Relaxed structures: In0.375Ga0.625As0.0625Sb0.9375/In0.375Al0.625As0.5625Sb0.4375 on In0.125Al0.875Sb(001)

Each layer is strained to the substrate's lattice, and an alloy is one quasirandom cell.

Bulk In0.375Al0.625As0.5625Sb0.4375, strained in its (001) plane (10 Al, 9 As, 6 In and 7 Sb atoms), relaxed in r2SCAN+rVV10:
32
Lattice="8.7823 0 0 0 8.7823 0 0 0 11.6461" pbc="T T T"
In 0.058 0.019 0.624
Al 4.307 0.136 0.682
Al 8.771 4.356 0.698
Al 4.406 4.28 0.766
As 2.186 4.344 1.934
As 2.283 0.063 2.055
As 6.595 4.325 2.089
Sb 6.491 0.04 2.223
In 2.241 6.558 3.378
Al 6.549 6.414 3.473
In 2.209 2.251 3.561
Al 6.569 2.349 3.659
As 8.708 2.257 4.941
Sb 8.731 6.557 4.957
As 4.455 2.339 5.066
Sb 4.442 6.456 5.084
In 4.417 0.1 6.528
In 8.753 0.125 6.472
In 0.083 4.292 6.602
Al 4.295 4.278 6.624
As 2.28 4.327 8.111
Sb 6.506 4.346 8.128
Sb 2.167 0.03 8.193
Sb 6.615 0.039 8.247
Al 2.127 6.427 9.498
Al 2.21 2.324 9.612
Al 6.685 6.541 9.613
Al 6.575 2.237 9.723
As 0.021 2.333 10.902
As 0.035 6.439 10.918
As 4.37 2.238 10.982
Sb 4.376 6.567 10.995

A superlattice of the two layers (15 Al, 16 As, 13 Ga, 20 In and 32 Sb atoms), relaxed in r2SCAN:
96
Lattice="8.7823 0 0 0 8.7823 0 0 0 36.2873" pbc="T T T"
In 4.495 0.117 0.715
In 8.667 0.072 0.77
Ga 4.469 4.278 0.752
In 8.72 4.342 0.826
Sb 2.212 0.008 2.3
Sb 2.33 4.371 2.256
Sb 6.458 4.378 2.5
Sb 6.55 0.012 2.61
In 2.235 2.208 3.976
Ga 6.539 2.231 4.049
In 2.341 6.565 3.983
Ga 6.446 6.552 4.076
Sb 8.709 2.294 5.535
Sb 8.717 6.489 5.475
As 4.466 6.584 5.61
Sb 4.458 2.188 5.652
Ga 4.415 4.493 7.031
Ga 4.427 8.671 7.04
Ga 8.763 4.412 7.088
In 8.772 8.765 7.096
Sb 2.21 4.419 8.551
Sb 6.575 4.418 8.581
Sb 2.318 8.758 8.651
Sb 6.483 8.759 8.682
Ga 2.244 2.23 10.1
Ga 6.543 2.227 10.098
Ga 2.23 6.556 10.138
Ga 6.556 6.558 10.134
Sb 8.77 2.191 11.562
Sb 8.769 6.591 11.563
Sb 4.406 2.291 11.665
Sb 4.407 6.497 11.671
In 4.408 0.002 13.282
Ga 4.431 4.396 13.255
In 8.723 4.408 13.281
In 8.727 8.763 13.302
Sb 2.299 4.427 14.769
Sb 2.19 8.751 14.938
Sb 6.458 4.415 14.957
Sb 6.55 8.759 15.074
Ga 6.528 2.229 16.474
In 2.222 2.261 16.484
In 2.313 6.522 16.609
Ga 6.448 6.554 16.59
Sb 8.67 2.327 18.005
Sb 4.477 2.206 18.116
Sb 8.672 6.474 18.056
As 4.487 6.564 18.164
Al 4.371 8.692 19.508
In 8.77 0.03 19.578
Al 4.442 4.468 19.562
Al 8.704 4.38 19.666
As 2.211 4.385 20.756
As 2.312 0.022 20.864
As 6.542 4.371 21.021
Sb 6.449 0.015 21.18
In 2.234 6.563 22.265
In 2.271 2.244 22.356
Al 6.544 6.421 22.435
Al 6.521 2.358 22.548
As 8.731 2.259 23.739
Sb 8.744 6.558 23.867
As 4.439 2.343 23.966
Sb 4.418 6.456 23.998
In 8.76 0.158 25.33
In 4.407 0.105 25.423
In 0.088 4.262 25.459
Al 4.281 4.277 25.519
As 2.269 4.318 26.988
Sb 6.511 4.334 26.998
Sb 2.157 0.034 27.072
Sb 6.624 0.044 27.115
Al 2.123 6.423 28.36
Al 2.209 2.324 28.482
Al 6.691 6.538 28.477
Al 6.578 2.234 28.602
As 4.361 2.239 29.848
As 0.032 2.332 29.768
As 0.044 6.434 29.777
Sb 4.37 6.563 29.858
In 0.088 0.015 31.125
Al 4.29 0.138 31.189
Al 0.006 4.355 31.201
Al 4.4 4.273 31.284
As 2.184 4.342 32.478
As 2.287 0.06 32.599
As 6.613 4.315 32.567
Sb 6.504 0.046 32.67
Al 6.568 6.429 33.894
In 2.254 6.552 33.937
In 2.189 2.251 34.12
Al 6.608 2.33 34.123
Sb 8.687 6.573 35.439
As 8.667 2.232 35.519
As 4.52 2.326 35.515
Sb 4.526 6.47 35.553
